Relaxed surfaces of Y9Sb5O5 (P4/n)

Miller indices refer to the conventional cell with roughly a = 9.9 Å, c = 8.9 Å. A slab's termination, or an adsorbate's site, needn't be the most stable one. Unless it was free, the lattice is the bulk crystal's, which may come from another functional.

A (001) slab (10 O, 10 Sb and 18 Y atoms), relaxed in RPBE:
38
Lattice="9.9543 0 0 0 9.9543 0 0 0 21.4155" pbc="T T F"
Sb 7.466 7.466 7.267
Y 8.525 0.399 7.746
Y 6.406 4.579 7.746
Y 0.399 6.406 7.746
Y 4.579 8.525 7.746
Sb 5.52 1.562 7.909
Sb 9.411 3.415 7.909
Sb 3.415 5.52 7.909
Sb 1.562 9.411 7.909
Y 2.489 2.489 7.955
O 8.656 0.197 9.915
O 6.275 4.78 9.915
O 0.197 6.275 9.915
O 4.78 8.656 9.915
O 2.489 2.489 10.182
Y 3.313 0.212 10.7
Y 0.212 1.664 10.7
Y 4.765 3.313 10.7
Y 1.664 4.765 10.7
Y 8.29 5.189 10.716
Y 5.189 6.641 10.716
Y 9.742 8.29 10.716
Y 6.641 9.742 10.716
O 7.466 7.466 11.234
O 5.174 1.298 11.5
O 9.757 3.679 11.5
O 3.679 5.174 11.5
O 1.298 9.757 11.5
Sb 8.392 0.543 13.506
Sb 6.539 4.434 13.506
Sb 0.543 6.539 13.506
Y 7.466 7.466 13.46
Sb 4.434 8.392 13.506
Y 5.376 1.429 13.669
Y 9.556 3.548 13.669
Y 3.548 5.376 13.669
Y 1.429 9.556 13.669
Sb 2.489 2.489 14.149

A (001) slab with H added as an adsorbate (1 H, 10 O, 10 Sb and 18 Y atoms), relaxed in RPBE with the first 23 atoms held:
39
Lattice="9.9543 0 0 0 9.9543 0 0 0 21.4155" pbc="T T F"
Sb 7.466 7.466 6.017
Y 8.525 0.399 6.496
Y 6.406 4.579 6.496
Y 0.399 6.406 6.496
Y 4.579 8.525 6.496
Sb 5.52 1.562 6.659
Y 2.489 2.489 6.705
Sb 9.411 3.415 6.659
Sb 3.415 5.52 6.659
Sb 1.562 9.411 6.659
O 8.656 0.197 8.665
O 6.275 4.78 8.665
O 0.197 6.275 8.665
O 4.78 8.656 8.665
O 2.489 2.489 8.932
Y 3.313 0.212 9.45
Y 0.212 1.664 9.45
Y 4.765 3.313 9.45
Y 1.664 4.765 9.45
Y 8.29 5.189 9.466
Y 5.189 6.641 9.466
Y 9.742 8.29 9.466
Y 6.641 9.742 9.466
H 2.297 7.795 9.504
O 7.455 7.464 9.991
O 5.175 1.302 10.271
O 9.767 3.688 10.275
O 3.696 5.114 10.286
O 1.246 9.946 10.349
Sb 6.54 4.434 12.247
Y 7.464 7.469 12.229
Sb 8.372 0.559 12.277
Sb 0.52 6.555 12.344
Sb 4.455 8.399 12.343
Y 5.369 1.416 12.446
Y 9.556 3.585 12.447
Y 3.545 5.385 12.44
Y 1.424 9.582 12.45
Sb 2.493 2.515 13.014

A (001) slab with H added as an adsorbate (1 H, 10 O, 10 Sb and 18 Y atoms), relaxed in RPBE with the first 23 atoms held:
39
Lattice="9.9543 0 0 0 9.9543 0 0 0 21.4155" pbc="T T F"
Sb 7.466 7.466 6.017
Y 8.525 0.399 6.496
Y 6.406 4.579 6.496
Y 0.399 6.406 6.496
Y 4.579 8.525 6.496
Sb 5.52 1.562 6.659
Y 2.489 2.489 6.705
Sb 9.411 3.415 6.659
Sb 3.415 5.52 6.659
Sb 1.562 9.411 6.659
O 8.656 0.197 8.665
O 6.275 4.78 8.665
O 0.197 6.275 8.665
O 4.78 8.656 8.665
O 2.489 2.489 8.932
Y 3.313 0.212 9.45
Y 0.212 1.664 9.45
Y 4.765 3.313 9.45
Y 1.664 4.765 9.45
Y 8.29 5.189 9.466
Y 5.189 6.641 9.466
Y 9.742 8.29 9.466
Y 6.641 9.742 9.466
H 2.489 7.466 9.549
O 7.466 7.466 9.992
O 5.171 1.296 10.271
O 9.76 3.681 10.271
O 3.717 5.057 10.308
O 1.26 9.874 10.308
Y 7.466 7.466 12.229
Sb 8.383 0.551 12.261
Sb 6.548 4.427 12.261
Y 5.374 1.407 12.445
Y 9.558 3.57 12.445
Y 3.548 5.371 12.44
Sb 0.516 6.542 12.36
Sb 4.461 8.389 12.36
Y 1.429 9.56 12.44
Sb 2.489 2.489 12.994

A (001) slab with H added as an adsorbate (1 H, 10 O, 10 Sb and 18 Y atoms), relaxed in RPBE with the first 23 atoms held:
39
Lattice="9.9543 0 0 0 9.9543 0 0 0 21.4155" pbc="T T F"
Sb 7.466 7.466 6.017
Y 8.525 0.399 6.496
Y 6.406 4.579 6.496
Y 0.399 6.406 6.496
Y 4.579 8.525 6.496
Sb 5.52 1.562 6.659
Y 2.489 2.489 6.705
Sb 9.411 3.415 6.659
Sb 3.415 5.52 6.659
Sb 1.562 9.411 6.659
O 8.656 0.197 8.665
O 6.275 4.78 8.665
O 0.197 6.275 8.665
O 4.78 8.656 8.665
O 2.489 2.489 8.932
Y 3.313 0.212 9.45
Y 0.212 1.664 9.45
Y 4.765 3.313 9.45
Y 1.664 4.765 9.45
Y 8.29 5.189 9.466
Y 5.189 6.641 9.466
Y 9.742 8.29 9.466
Y 6.641 9.742 9.466
O 7.466 7.466 9.898
O 5.16 1.301 10.257
O 9.772 3.677 10.257
O 3.677 5.16 10.257
O 1.301 9.772 10.257
Sb 8.404 0.574 12.187
Sb 6.528 4.403 12.187
Sb 0.574 6.528 12.187
Sb 4.403 8.404 12.187
Y 5.382 1.429 12.427
Y 9.55 3.548 12.427
Y 3.548 5.382 12.427
Y 1.429 9.55 12.427
Y 7.466 7.466 12.495
Sb 2.489 2.489 12.884
H 7.466 7.466 14.515
